Computed properties of Ra3Sr3S5O (Cm)

Ra3Sr3S5O was derived from RaSrS2 (R-3m; itself a constructed crystal) by replacing 16.7% of the S by O in an ordered pattern.

How was it computed?
The geometry is from r2SCAN (our DFT code, 540 eV cutoff) under symmetry constraints. Single-point runs followed with the hybrid HSE06 (VASP). Values from PBEsol (our DFT code) follow a separate relaxation.

Computing times, on virtual CPUs of a shared AMD EPYC server
Method | k-points | One run
r2SCAN (our DFT code) | 4×4×4 | 2.7 min on 1 CPU
PBEsol (our DFT code) | 4×4×4 | 2.4 min on 1 CPU
HSE06 (VASP) | 3×3×3 | not given
One run is the wall time to compute the 12-atom cell from scratch, at fixed geometry with those k-points, plus any analysis of its bands, orbitals and charges, which differs between methods. Semilocal runs correct the energies, forces and stresses of HSE06 (VASP) for a coarse k-mesh, and a single run's time leaves them out.

Spin-orbit coupling is left out of the properties listed below, though the crystal holds Ra. The formation energy's elemental references include the S8 molecule. The HSE06 k-mesh is coarse, which can put its gap about 0.05 eV off.

What does the calculation predict?
Band gap (eV): r2SCAN gives 2.72, HSE06 gives 3.29, PBEsol gives 2.14
Formation energy (eV/atom): r2SCAN gives −2.355, PBEsol gives −2.094
Volume per atom (Å³): r2SCAN gives 29.74, PBEsol gives 28.60
Bulk modulus (GPa): PBEsol gives 32

In r2SCAN the gap is indirect; the valence edge is mainly S p; the conduction edge is mainly Ra d and Sr d.

What is known of its stability?
At 0 K, r2SCAN finds a vibration that is very soft or unstable. Its r2SCAN energy of mixing from RaSrS2 and RaSrO2 in the R-3m structure is +61 meV/atom.

Where are the atoms?
The crystal is monoclinic (Cm). Its primitive cell in extended XYZ format, in Å:
12
Lattice="-6.5562 -3.7852 -0.0003 6.5623 -3.7958 0.0001 2.1856 1.2619 7.178" pbc="T T T"
O -0.059 -0.034 5.243
S 2.194 -3.79 5.235
S -2.179 -3.786 5.235
S 0.033 -2.548 1.956
S -4.423 -2.554 1.934
S 4.372 -2.493 1.956
Sr 0.01 -5.185 3.631
Sr 2.077 -1.195 3.632
Sr -1.954 -1.128 3.737
Ra 2.019 1.166 7.038
Ra 4.497 -2.608 7.119
Ra -0.004 -2.383 7.119